Relaxed structures from a DFT study of a Ge dangling bond (backed by two Si and one Ge) near the interface of SiO2 on relaxed Si0.25Ge0.75(001)

They can include metastable forms and reference structures, such as a clean host or a free molecule. Learned potentials proposed many of the starting structures, and made any amorphous part.

A reaction's end (Ge70H5O72Si66, charge +1), relaxed in r2SCAN:
213
Lattice="11.2212 0 0 0 11.2212 0 0.0683 0.5976 30.4881" pbc="T T T"
O 10.568 5.572 0.102
O 11.141 0.321 0.352
O 3.574 11.124 0.449
Ge 6.674 1.18 0.504
Ge 1.67 7.428 0.478
O 5.374 9.301 0.467
Si 4.794 4.821 0.712
Si 6.681 6.381 0.721
Si 0.975 1.488 0.814
Si 10.083 10.378 0.819
Si 9.636 4.497 0.89
Si 5.885 8.37 1.719
Si 2.761 0.378 1.825
Ge 5.668 2.94 1.929
Ge 2.905 5.819 1.865
Ge 8.344 0.191 2.027
Ge 0.097 8.648 1.954
Ge 11.053 3.041 2.105
Ge 8.309 5.751 2.321
Ge 4.173 1.608 3.329
Ge 1.457 4.412 3.327
Ge 4.296 7.266 3.282
Ge 7.048 9.824 3.32
Ge 1.577 10.027 3.313
Ge 9.86 7.276 3.414
Ge 9.709 1.601 3.512
Ge 7.01 4.196 3.587
Ge 0.034 0.139 4.741
Si 2.912 8.625 4.741
Ge 5.586 11.309 4.685
Si 2.826 3.011 4.752
Ge 5.565 5.749 4.786
Ge 0.027 5.788 4.77
Si 8.477 8.616 4.82
Si 8.436 2.943 4.985
Ge 1.432 1.6 6.127
Ge 1.469 7.226 6.117
Ge 7.059 7.173 6.136
Ge 6.994 1.49 6.184
Si 4.172 4.367 6.169
Si 9.858 4.386 6.197
Si 4.227 9.977 6.152
Si 9.853 9.984 6.166
Ge 2.841 0.163 7.538
Ge 5.585 2.963 7.545
Ge 5.63 8.597 7.534
Ge 0.025 2.987 7.564
Ge 2.815 5.776 7.557
Ge 8.454 5.77 7.57
Ge 0.025 8.598 7.552
Ge 8.459 11.347 7.575
Ge 4.198 1.584 9.004
Ge 9.835 1.579 8.985
Ge 7.045 4.338 8.975
Ge 1.433 4.365 8.999
Ge 4.218 7.199 8.967
Ge 9.825 7.202 8.996
Ge 1.448 9.977 8.99
Ge 7.048 9.955 8.993
Si 2.84 3.001 10.393
Si 8.463 2.974 10.372
Ge 11.207 5.745 10.395
Ge 5.604 5.755 10.367
Si 2.852 8.59 10.379
Si 8.428 8.59 10.388
Ge 5.631 11.38 10.393
Ge 11.237 11.376 10.405
Ge 1.444 7.164 11.744
Si 4.234 9.963 11.745
Si 9.798 9.966 11.736
Ge 1.455 1.613 11.785
Ge 7.074 1.604 11.777
Si 9.81 4.333 11.767
Si 4.206 4.375 11.762
Ge 7.021 7.182 11.761
Ge 8.412 5.724 13.136
Ge 11.17 8.544 13.08
Ge 2.9 11.386 13.136
Ge 11.233 3.011 13.199
Ge 5.654 3.064 13.152
Ge 2.822 5.732 13.193
Ge 5.579 8.575 13.18
Ge 8.468 11.368 13.175
Ge 1.395 9.951 14.407
Ge 9.824 7.089 14.541
Ge 4.342 1.601 14.563
Ge 9.821 1.615 14.613
Ge 4.134 7.197 14.633
Ge 7.071 9.923 14.575
Ge 1.428 4.36 14.699
Ge 6.989 4.466 14.683
Si 8.498 8.527 15.918
Si 2.651 8.593 15.928
Ge 0.047 11.341 15.926
Si 2.894 2.917 16.006
Si 8.419 3.023 15.986
Ge 5.756 11.373 16.009
Ge 11.23 5.818 16.123
Ge 5.563 5.938 16.142
Si 2.059 0.875 16.963
Si 10.307 9.492 17.094
Ge 3.772 10.361 17.052
Si 0.825 7.819 17.259
Si 7.227 1.549 17.353
Si 4.272 4.309 17.378
Si 7.064 7.399 17.434
Ge 9.898 4.212 17.477
H 10.922 3.165 17.96
O 8.433 0.908 18.308
O 7.74 6.28 18.394
Si 5.543 2.667 18.529
O 3.294 5.048 18.518
O 6.517 8.573 18.465
H 3.91 10.061 18.543
O 9.914 9.939 18.639
O 1.822 0.779 18.856
O 4.308 1.599 18.907
O 0.996 7.702 18.912
H 0.901 0.867 19.166
Si 8.873 5.487 19.226
Si 9.031 11.074 19.379
O 0.89 5.222 19.677
Si 2.986 1.635 19.795
Si 2.376 4.63 19.783
O 9.928 6.585 19.808
O 2.227 3.029 19.867
O 6.11 3.139 19.97
Si 0.309 6.706 19.992
Si 6.682 9.16 19.971
O 7.747 10.377 20.075
O 10.079 0.603 20.415
O 8.128 4.758 20.474
O 5.235 9.694 20.505
Si 6.681 4.245 20.994
O 5.592 5.439 21.039
O 7.165 7.994 21.003
O 3.249 1.009 21.223
O 3.004 5.093 21.18
O 3.963 7.506 21.258
O 0.671 7.173 21.487
Si 4.233 5.978 21.716
Si 4.438 8.977 21.736
Si 10.591 11.469 21.94
O 0.991 11.47 22.14
O 3.149 9.83 22.195
O 10.072 9.962 22.152
O 6.839 3.497 22.399
Si 2.59 11.337 22.41
Si 6.956 7.972 22.617
O 5.548 8.754 22.919
O 9.931 1.262 22.994
Si 0.522 6.923 23.078
O 6.928 6.459 23.161
O 4.243 5.838 23.323
O 11.039 5.507 23.391
O 8.164 8.684 23.369
Si 9.679 9.161 23.495
O 10.778 8.028 23.73
O 3.108 0.638 23.838
O 1.958 7.016 23.792
Si 6.582 3.047 23.925
O 5.195 2.239 24.073
O 7.73 1.986 24.329
Si 9.342 1.969 24.333
O 9.836 3.481 24.312
Si 3.223 6.312 24.498
Si 10.15 5.006 24.649
Si 7.197 5.923 24.677
O 6.607 4.414 24.814
O 9.682 10.121 24.754
Si 4.095 1.391 24.898
O 8.799 5.869 24.855
O 2.794 5.014 25.339
O 3.943 7.393 25.45
O 9.848 1.252 25.692
O 3.183 2.443 25.7
O 6.534 6.995 25.706
O 10.992 5.116 26.012
Si 10.246 10.935 25.994
O 4.782 11.592 25.962
O 0.637 10.794 26.105
Si 3.215 3.886 26.409
Si 5.203 7.599 26.449
O 5.238 9.166 26.871
O 4.66 4.201 27.054
Si 4.525 10.588 27.227
O 9.593 10.315 27.338
O 2.917 10.437 27.369
Si 1.437 11.036 27.503
O 2.188 3.861 27.629
Si 10.738 5.076 27.602
O 1.342 1.388 27.815
O 5.018 6.716 27.792
O 9.232 5.584 27.938
O 10.948 3.56 28.176
Si 5.244 5.162 28.212
O 6.806 4.757 28.326
O 0.583 6.105 28.271
Si 1.188 2.875 28.403
Si 10.302 9.763 28.687
O 0.642 10.234 28.664
O 5.048 11.172 28.662
O 10.338 8.165 28.861
Si 8.074 5.433 29.056
Si 0.175 7.091 29.498
O 4.521 4.96 29.644
H 7.426 2.326 29.747
O 7.535 6.833 29.725
O 9.493 10.404 29.923
O 1.584 2.845 29.961
O 8.671 4.479 30.244
Si 5.102 11.345 30.299
H 2.744 9.049 30.442

A reaction's end (Ge70H5O72Si66, charge +1), relaxed in r2SCAN:
213
Lattice="11.2212 0 0 0 11.2212 0 0.0683 0.5976 30.4881" pbc="T T T"
O 10.59 5.558 0.107
O 11.147 0.32 0.357
O 3.582 11.127 0.446
Ge 6.683 1.177 0.5
Ge 1.679 7.426 0.476
O 5.379 9.303 0.465
Si 4.801 4.821 0.711
Si 6.687 6.381 0.72
Si 0.978 1.49 0.816
Si 10.089 10.377 0.822
Si 9.643 4.493 0.889
Si 5.891 8.371 1.715
Si 2.769 0.38 1.821
Ge 5.678 2.939 1.925
Ge 2.912 5.818 1.864
Ge 8.35 0.19 2.029
Ge 0.107 8.646 1.952
Ge 11.056 3.038 2.111
Ge 8.318 5.753 2.318
Ge 4.183 1.607 3.327
Ge 1.465 4.409 3.326
Ge 4.305 7.264 3.28
Ge 7.057 9.822 3.319
Ge 1.587 10.026 3.311
Ge 9.87 7.274 3.413
Ge 9.716 1.597 3.516
Ge 7.021 4.194 3.583
Ge 0.044 0.136 4.741
Si 2.922 8.623 4.739
Ge 5.595 11.306 4.683
Si 2.837 3.009 4.75
Ge 5.575 5.747 4.784
Ge 0.037 5.786 4.77
Si 8.487 8.614 4.818
Si 8.444 2.943 4.986
Ge 1.444 1.597 6.125
Ge 1.48 7.224 6.115
Ge 7.07 7.169 6.134
Ge 7.004 1.488 6.183
Si 4.184 4.365 6.168
Si 9.869 4.383 6.197
Si 4.238 9.974 6.15
Si 9.864 9.981 6.166
Ge 2.854 0.159 7.537
Ge 5.596 2.959 7.544
Ge 5.642 8.594 7.532
Ge 0.038 2.984 7.562
Ge 2.827 5.774 7.556
Ge 8.465 5.767 7.57
Ge 0.037 8.595 7.551
Ge 8.47 11.345 7.574
Ge 4.212 1.578 9.003
Ge 9.849 1.575 8.984
Ge 7.057 4.333 8.973
Ge 1.447 4.362 8.997
Ge 4.23 7.198 8.966
Ge 9.839 7.198 8.995
Ge 1.463 9.972 8.99
Ge 7.06 9.953 8.992
Si 2.853 2.996 10.391
Si 8.475 2.969 10.371
Ge 11.222 5.742 10.393
Ge 5.616 5.751 10.366
Si 2.866 8.587 10.384
Si 8.443 8.589 10.386
Ge 0.033 11.373 10.403
Ge 5.643 11.375 10.396
Ge 1.459 7.157 11.747
Si 9.814 9.962 11.733
Ge 1.476 1.604 11.784
Ge 7.091 1.599 11.778
Si 9.827 4.328 11.762
Si 4.22 4.369 11.762
Ge 7.031 7.185 11.755
Si 4.246 9.962 11.752
Ge 8.431 5.723 13.127
Ge 11.201 8.554 13.079
Ge 2.916 11.387 13.148
Ge 5.657 3.043 13.152
Ge 11.247 3.005 13.195
Ge 2.834 5.721 13.198
Ge 5.594 8.571 13.183
Ge 8.485 11.361 13.174
Ge 1.404 9.961 14.421
Ge 9.822 7.106 14.53
Ge 4.348 1.603 14.58
Ge 9.875 1.581 14.613
Ge 4.145 7.188 14.63
Ge 7.091 9.92 14.572
Ge 1.467 4.309 14.703
Ge 6.99 4.488 14.664
Si 8.393 2.962 15.94
Si 8.512 8.537 15.933
Si 2.678 8.599 15.918
Ge 0.1 11.343 15.968
Ge 5.766 11.36 15.996
Si 2.9 2.867 16.056
Ge 0.078 5.854 16.103
Ge 5.561 5.93 16.15
Ge 3.79 10.363 17.044
Si 2.065 0.85 17.139
Si 10.309 9.517 17.122
Ge 9.678 4.457 17.316
Si 0.853 7.862 17.274
Si 7.211 1.535 17.362
Si 4.272 4.301 17.394
Si 7.039 7.426 17.426
H 10.857 2.584 18.039
O 8.449 0.917 18.284
O 7.726 6.311 18.403
H 11.162 3.057 18.547
O 3.299 5.086 18.506
O 6.482 8.578 18.463
H 3.989 10.011 18.513
Si 5.561 2.679 18.561
O 9.881 9.931 18.66
O 1.883 0.794 18.799
O 1.046 7.709 18.917
O 4.378 1.63 19.013
Si 8.847 5.579 19.298
Si 9.012 11.088 19.391
O 0.878 5.216 19.632
Si 2.934 1.594 19.743
O 2.256 3.047 19.835
Si 2.379 4.631 19.764
O 9.957 6.646 19.786
O 6.284 3.195 19.914
Si 0.345 6.713 19.984
Si 6.645 9.18 19.967
O 7.695 10.404 20.042
O 9.98 0.627 20.462
O 5.2 9.706 20.505
O 8.152 4.877 20.571
Si 6.7 4.279 21.02
O 5.561 5.424 21.035
O 7.146 8.018 20.999
O 3.181 1.02 21.212
O 2.966 5.131 21.167
O 3.957 7.518 21.262
O 0.692 7.146 21.488
Si 4.209 5.987 21.713
Si 4.407 8.996 21.742
Si 10.553 11.472 21.949
O 10.04 9.956 22.15
O 3.116 9.836 22.201
O 0.942 11.461 22.194
O 6.833 3.504 22.409
Si 2.549 11.35 22.397
Si 6.931 7.991 22.615
O 5.527 8.775 22.919
O 9.887 1.248 23.021
Si 0.512 6.905 23.078
O 6.9 6.471 23.15
O 4.221 5.836 23.318
O 11.028 5.486 23.382
O 8.14 8.686 23.381
Si 9.662 9.153 23.491
O 10.749 8.004 23.706
O 3.091 0.643 23.829
O 1.936 7.007 23.812
Si 6.559 3.057 23.936
O 5.171 2.255 24.074
O 9.823 3.47 24.339
O 7.701 2 24.36
Si 9.314 1.96 24.355
Si 3.211 6.307 24.503
Si 10.136 5 24.644
Si 7.182 5.935 24.665
O 6.58 4.431 24.814
O 8.784 5.867 24.834
O 9.687 10.094 24.765
Si 4.074 1.388 24.888
O 2.794 5.007 25.346
O 3.936 7.389 25.449
O 9.812 1.234 25.713
O 3.169 2.433 25.712
O 6.531 7.009 25.7
O 10.982 5.132 26.006
Si 10.234 10.922 26
O 4.77 11.59 25.951
O 0.626 10.8 26.115
Si 3.213 3.877 26.414
Si 5.196 7.601 26.445
O 5.226 9.166 26.872
O 4.659 4.19 27.06
Si 4.517 10.592 27.22
O 9.586 10.295 27.345
O 2.91 10.445 27.378
Si 1.429 11.04 27.509
O 2.188 3.863 27.636
Si 10.737 5.085 27.596
O 1.33 1.39 27.83
O 5.019 6.712 27.787
O 9.233 5.593 27.938
O 10.945 3.569 28.172
Si 5.245 5.159 28.208
O 6.808 4.756 28.327
O 0.585 6.111 28.265
Si 1.183 2.881 28.406
Si 10.299 9.757 28.694
O 0.638 10.23 28.671
O 5.05 11.175 28.656
O 10.335 8.16 28.884
Si 8.076 5.435 29.054
Si 0.183 7.087 29.5
O 4.525 4.962 29.645
H 7.442 2.325 29.748
O 7.537 6.834 29.726
O 9.492 10.404 29.931
O 1.576 2.856 29.966
O 8.675 4.482 30.242
Si 5.107 11.345 30.29
H 2.754 9.047 30.444

A reaction's end (Ge70H5O72Si66, charge +1), relaxed in HSE06:
213
Lattice="11.2212 0 0 0 11.2212 0 0.0683 0.5976 30.4881" pbc="T T T"
O 10.576 5.558 0.116
O 11.141 0.306 0.373
Ge 6.682 1.169 0.502
Ge 1.676 7.415 0.491
O 5.379 9.292 0.467
O 3.586 11.115 0.458
Si 4.802 4.824 0.731
Si 6.687 6.376 0.745
Si 0.971 1.477 0.817
Si 10.086 10.363 0.831
Si 9.64 4.491 0.904
Si 5.886 8.367 1.723
Si 2.766 0.374 1.823
Ge 5.676 2.93 1.928
Ge 2.91 5.813 1.881
Ge 8.346 0.182 2.033
Ge 0.105 8.637 1.965
Ge 11.058 3.032 2.116
Ge 8.318 5.748 2.338
Ge 4.176 1.605 3.331
Ge 1.464 4.402 3.337
Ge 4.301 7.265 3.288
Ge 7.053 9.815 3.326
Ge 1.586 10.024 3.316
Ge 9.868 7.273 3.427
Ge 9.711 1.591 3.519
Ge 7.015 4.183 3.591
Ge 0.04 0.133 4.743
Si 2.92 8.623 4.746
Ge 5.589 11.302 4.683
Si 2.834 3.005 4.759
Ge 5.572 5.743 4.785
Ge 0.035 5.781 4.777
Si 8.482 8.611 4.828
Si 8.441 2.936 4.991
Ge 1.44 1.593 6.129
Ge 1.478 7.222 6.119
Ge 7.065 7.165 6.138
Ge 6.997 1.482 6.185
Si 4.18 4.363 6.17
Si 9.864 4.379 6.199
Si 4.234 9.973 6.154
Si 9.861 9.979 6.169
Ge 2.849 0.156 7.539
Ge 5.592 2.958 7.545
Ge 5.637 8.592 7.533
Ge 0.033 2.982 7.563
Ge 2.824 5.771 7.557
Ge 8.462 5.763 7.571
Ge 0.032 8.593 7.553
Ge 8.466 11.342 7.575
Ge 4.207 1.578 9.004
Ge 9.843 1.576 8.984
Ge 7.052 4.331 8.975
Ge 1.444 4.357 8.998
Ge 4.225 7.196 8.968
Ge 9.833 7.196 8.996
Ge 7.056 9.949 8.992
Ge 1.458 9.971 8.992
Si 2.849 2.994 10.393
Si 8.472 2.97 10.371
Ge 5.61 5.75 10.363
Ge 11.218 5.738 10.391
Si 2.861 8.585 10.383
Si 8.437 8.585 10.385
Ge 0.026 11.374 10.4
Ge 5.639 11.374 10.393
Ge 1.45 7.158 11.743
Si 4.241 9.959 11.746
Si 9.808 9.962 11.724
Ge 1.467 1.604 11.784
Ge 7.084 1.6 11.773
Si 9.823 4.327 11.763
Si 4.214 4.367 11.757
Ge 7.028 7.178 11.755
Ge 5.658 3.052 13.147
Ge 8.426 5.722 13.124
Ge 11.184 8.552 13.071
Ge 2.909 11.38 13.141
Ge 11.243 3.003 13.196
Ge 2.826 5.719 13.188
Ge 5.59 8.57 13.177
Ge 8.482 11.363 13.163
Ge 1.394 9.954 14.413
Ge 9.818 7.112 14.527
Ge 4.343 1.601 14.562
Ge 9.857 1.581 14.611
Ge 4.139 7.187 14.621
Ge 7.088 9.923 14.564
Ge 1.448 4.336 14.701
Ge 7.006 4.462 14.666
Si 8.509 8.544 15.93
Si 2.669 8.595 15.912
Ge 0.092 11.343 15.948
Si 2.885 2.87 16.018
Si 8.414 2.973 15.951
Ge 5.754 11.361 15.986
Ge 11.236 5.836 16.08
Ge 5.581 5.932 16.122
Ge 3.766 10.374 17.031
Si 2.047 0.87 17.112
Si 10.317 9.516 17.115
Si 0.834 7.826 17.227
Si 7.226 1.525 17.338
Si 4.3 4.274 17.326
Ge 9.833 4.263 17.419
Si 7.036 7.437 17.421
H 10.911 3.326 18.075
O 8.437 0.894 18.282
O 7.718 6.353 18.418
Si 5.559 2.648 18.519
O 3.324 5.061 18.475
O 6.461 8.591 18.454
H 3.955 10.021 18.505
O 9.905 9.932 18.66
O 1.85 0.855 18.777
O 4.369 1.592 18.939
O 1.045 7.61 18.892
H 0.318 4.516 19.134
Si 8.813 5.503 19.208
Si 9.021 11.082 19.382
Si 2.96 1.555 19.716
O 0.898 5.121 19.657
Si 2.529 4.594 19.771
O 9.951 6.529 19.798
O 2.351 3.042 19.917
O 6.179 3.166 19.92
Si 0.294 6.736 19.99
Si 6.64 9.187 19.953
O 7.717 10.384 20.042
O 9.979 0.624 20.464
O 8.112 4.811 20.492
O 5.208 9.738 20.503
Si 6.676 4.242 20.992
O 5.543 5.396 21.047
O 7.12 8.026 20.995
O 2.945 5.257 21.138
O 3.219 0.969 21.174
O 4.02 7.553 21.308
O 0.706 7.07 21.48
Si 4.238 6.022 21.738
Si 4.443 9.045 21.762
Si 10.574 11.484 21.941
O 3.128 9.843 22.224
O 10.102 9.959 22.157
O 0.964 11.498 22.169
O 6.84 3.486 22.387
Si 2.565 11.361 22.389
Si 6.939 8.025 22.61
O 5.567 8.853 22.933
O 9.905 1.244 23.023
Si 0.52 6.871 23.089
O 6.869 6.511 23.154
O 4.2 5.81 23.328
O 8.175 8.692 23.345
O 11.038 5.458 23.39
Si 9.691 9.15 23.481
O 10.758 7.981 23.672
O 3.098 0.675 23.812
O 1.94 6.994 23.813
Si 6.57 3.055 23.917
O 5.198 2.232 24.065
O 7.724 2.02 24.349
Si 9.332 1.949 24.36
O 9.874 3.445 24.374
Si 3.212 6.301 24.52
Si 7.171 5.939 24.649
Si 10.135 4.986 24.654
O 6.564 4.437 24.777
O 8.772 5.838 24.789
O 9.711 10.054 24.774
Si 4.088 1.392 24.884
O 2.792 5.016 25.374
O 3.951 7.389 25.442
O 9.798 1.197 25.71
O 3.2 2.453 25.699
O 6.539 7.002 25.702
O 10.959 5.169 26.016
Si 10.236 10.895 26.008
O 4.758 11.585 25.951
O 0.627 10.785 26.119
Si 3.223 3.88 26.43
Si 5.206 7.602 26.445
O 5.229 9.167 26.863
O 4.66 4.202 27.081
Si 4.515 10.588 27.224
O 9.588 10.275 27.351
O 2.91 10.435 27.376
Si 1.43 11.028 27.51
O 2.192 3.843 27.641
Si 10.727 5.082 27.607
O 1.333 1.379 27.814
O 5.027 6.718 27.784
O 9.226 5.582 27.958
O 10.944 3.555 28.14
Si 5.247 5.172 28.228
O 6.804 4.758 28.347
O 0.581 6.091 28.285
Si 1.175 2.865 28.397
Si 10.305 9.745 28.701
O 0.64 10.226 28.671
O 5.043 11.164 28.659
O 10.349 8.15 28.879
Si 8.072 5.431 29.078
Si 0.181 7.075 29.513
H 7.436 2.317 29.744
O 4.524 4.991 29.658
O 7.532 6.826 29.749
O 9.5 10.389 29.935
O 1.55 2.836 29.957
O 8.673 4.476 30.259
Si 5.105 11.333 30.297
H 2.748 9.032 30.442

A reaction's end (Ge70H5O72Si66, charge +1), relaxed in HSE06:
213
Lattice="11.2212 0 0 0 11.2212 0 0.0683 0.5976 30.4881" pbc="T T T"
O 10.578 5.566 0.124
O 11.144 0.307 0.377
Ge 6.684 1.169 0.502
Ge 1.678 7.417 0.489
O 5.382 9.294 0.471
O 3.59 11.115 0.462
Si 4.804 4.824 0.73
Si 6.689 6.376 0.744
Si 0.975 1.479 0.812
Si 10.09 10.363 0.834
Si 9.641 4.494 0.903
Si 5.89 8.367 1.724
Si 2.769 0.377 1.823
Ge 5.68 2.931 1.928
Ge 2.913 5.815 1.88
Ge 8.349 0.184 2.034
Ge 0.11 8.638 1.966
Ge 11.062 3.035 2.113
Ge 8.32 5.75 2.34
Ge 4.181 1.607 3.332
Ge 1.468 4.404 3.336
Ge 4.304 7.265 3.288
Ge 7.058 9.816 3.327
Ge 1.59 10.026 3.317
Ge 9.872 7.274 3.428
Ge 9.716 1.594 3.518
Ge 7.018 4.184 3.591
Ge 0.044 0.135 4.743
Si 2.925 8.625 4.746
Ge 5.594 11.303 4.684
Si 2.839 3.007 4.759
Ge 5.576 5.744 4.786
Ge 0.039 5.782 4.777
Si 8.488 8.612 4.829
Si 8.447 2.938 4.991
Ge 1.445 1.594 6.129
Ge 1.483 7.223 6.119
Ge 7.07 7.165 6.138
Ge 7.003 1.483 6.185
Si 4.185 4.364 6.171
Si 9.869 4.38 6.2
Si 4.239 9.974 6.156
Si 9.866 9.981 6.169
Ge 2.855 0.158 7.54
Ge 5.597 2.959 7.545
Ge 5.643 8.592 7.534
Ge 0.039 2.983 7.564
Ge 2.83 5.774 7.558
Ge 8.467 5.764 7.572
Ge 0.038 8.595 7.553
Ge 8.472 11.344 7.576
Ge 4.213 1.579 9.005
Ge 9.85 1.576 8.985
Ge 7.058 4.331 8.975
Ge 1.449 4.36 8.999
Ge 4.231 7.198 8.969
Ge 9.839 7.198 8.997
Ge 1.465 9.971 8.993
Ge 7.062 9.95 8.993
Si 2.854 2.997 10.393
Si 8.478 2.97 10.371
Ge 11.224 5.742 10.392
Ge 5.618 5.751 10.366
Si 2.868 8.587 10.385
Si 8.444 8.587 10.388
Ge 0.034 11.374 10.403
Ge 5.645 11.375 10.395
Ge 1.46 7.157 11.746
Si 4.247 9.961 11.749
Si 9.816 9.962 11.729
Ge 1.477 1.605 11.786
Ge 7.093 1.599 11.775
Si 9.828 4.329 11.76
Si 4.221 4.37 11.759
Ge 7.033 7.183 11.758
Ge 5.659 3.045 13.146
Ge 8.434 5.722 13.125
Ge 11.201 8.556 13.076
Ge 2.92 11.385 13.146
Ge 11.247 3.009 13.193
Ge 2.838 5.723 13.195
Ge 5.593 8.572 13.182
Ge 8.487 11.361 13.167
Ge 1.408 9.959 14.418
Ge 9.827 7.109 14.528
Ge 4.352 1.603 14.575
Ge 9.873 1.582 14.608
Ge 4.144 7.191 14.633
Ge 7.095 9.921 14.567
Ge 1.471 4.313 14.7
Ge 6.992 4.482 14.66
Si 8.385 2.952 15.933
Si 8.515 8.54 15.928
Si 2.674 8.601 15.922
Si 2.903 2.867 16.043
Ge 0.105 11.346 15.954
Ge 5.769 11.362 15.992
Ge 0.088 5.866 16.086
Ge 5.567 5.926 16.143
Ge 3.79 10.369 17.038
Si 2.07 0.857 17.124
Si 10.311 9.527 17.113
Ge 9.691 4.447 17.315
Si 0.845 7.869 17.276
Si 7.207 1.537 17.366
Si 4.273 4.297 17.38
Si 7.052 7.416 17.416
H 10.867 2.722 17.925
O 8.436 0.93 18.303
O 7.771 6.294 18.359
H 11.09 3.21 18.474
O 3.301 5.078 18.49
O 6.492 8.55 18.467
H 3.988 10.017 18.509
Si 5.547 2.676 18.551
O 9.884 9.955 18.645
O 1.87 0.816 18.78
O 1.024 7.706 18.917
O 4.362 1.628 18.987
Si 8.853 5.561 19.294
Si 9.01 11.092 19.392
O 0.886 5.213 19.617
Si 2.926 1.599 19.729
O 2.26 3.054 19.833
Si 2.388 4.634 19.752
O 9.957 6.616 19.804
O 6.245 3.195 19.912
Si 0.344 6.701 19.987
Si 6.649 9.168 19.962
O 7.7 10.389 20.031
O 9.974 0.623 20.472
O 8.134 4.853 20.544
O 5.204 9.698 20.486
Si 6.687 4.266 21.015
O 7.144 8.017 21.003
O 2.974 5.145 21.147
O 5.562 5.42 21.055
O 3.177 1.024 21.194
O 3.97 7.523 21.272
O 0.693 7.121 21.491
Si 4.209 5.992 21.717
Si 4.416 9.006 21.734
Si 10.562 11.476 21.954
O 3.126 9.849 22.187
O 10.06 9.962 22.166
O 0.95 11.471 22.186
O 6.839 3.487 22.396
Si 2.556 11.36 22.386
Si 6.93 8.007 22.617
O 5.535 8.803 22.911
O 9.902 1.249 23.03
Si 0.505 6.892 23.081
O 6.889 6.493 23.16
O 4.195 5.835 23.318
O 11.024 5.476 23.389
O 8.14 8.704 23.369
Si 9.664 9.15 23.494
O 10.734 7.987 23.693
O 3.098 0.651 23.817
O 1.92 7.003 23.829
Si 6.567 3.051 23.926
O 5.2 2.219 24.064
O 7.727 2.024 24.361
Si 9.335 1.956 24.367
O 9.88 3.45 24.379
Si 3.202 6.309 24.511
Si 10.139 4.993 24.656
Si 7.169 5.93 24.661
O 6.554 4.431 24.789
O 8.768 5.829 24.821
O 9.688 10.065 24.782
Si 4.086 1.381 24.881
O 2.8 5.013 25.364
O 3.939 7.389 25.447
O 9.805 1.206 25.718
O 3.2 2.447 25.694
O 6.528 6.997 25.705
O 10.967 5.171 26.018
Si 10.23 10.899 26.011
O 4.757 11.58 25.954
O 0.62 10.777 26.122
Si 3.224 3.877 26.42
Si 5.196 7.597 26.446
O 5.224 9.161 26.87
O 4.657 4.193 27.085
Si 4.512 10.583 27.224
O 9.584 10.283 27.359
O 2.907 10.433 27.382
Si 1.426 11.025 27.509
O 2.189 3.841 27.63
Si 10.73 5.082 27.605
O 1.328 1.377 27.813
O 5.019 6.713 27.787
O 9.229 5.584 27.962
O 10.944 3.556 28.145
Si 5.243 5.167 28.226
O 6.803 4.759 28.35
O 0.582 6.09 28.291
Si 1.175 2.864 28.391
Si 10.303 9.747 28.703
O 0.638 10.227 28.676
O 5.042 11.161 28.661
O 10.347 8.152 28.882
Si 8.073 5.432 29.076
Si 0.18 7.077 29.513
H 7.442 2.319 29.747
O 4.526 4.985 29.661
O 7.534 6.827 29.751
O 9.501 10.387 29.942
O 1.554 2.835 29.952
O 8.673 4.479 30.261
Si 5.107 11.332 30.295
H 2.752 9.034 30.445
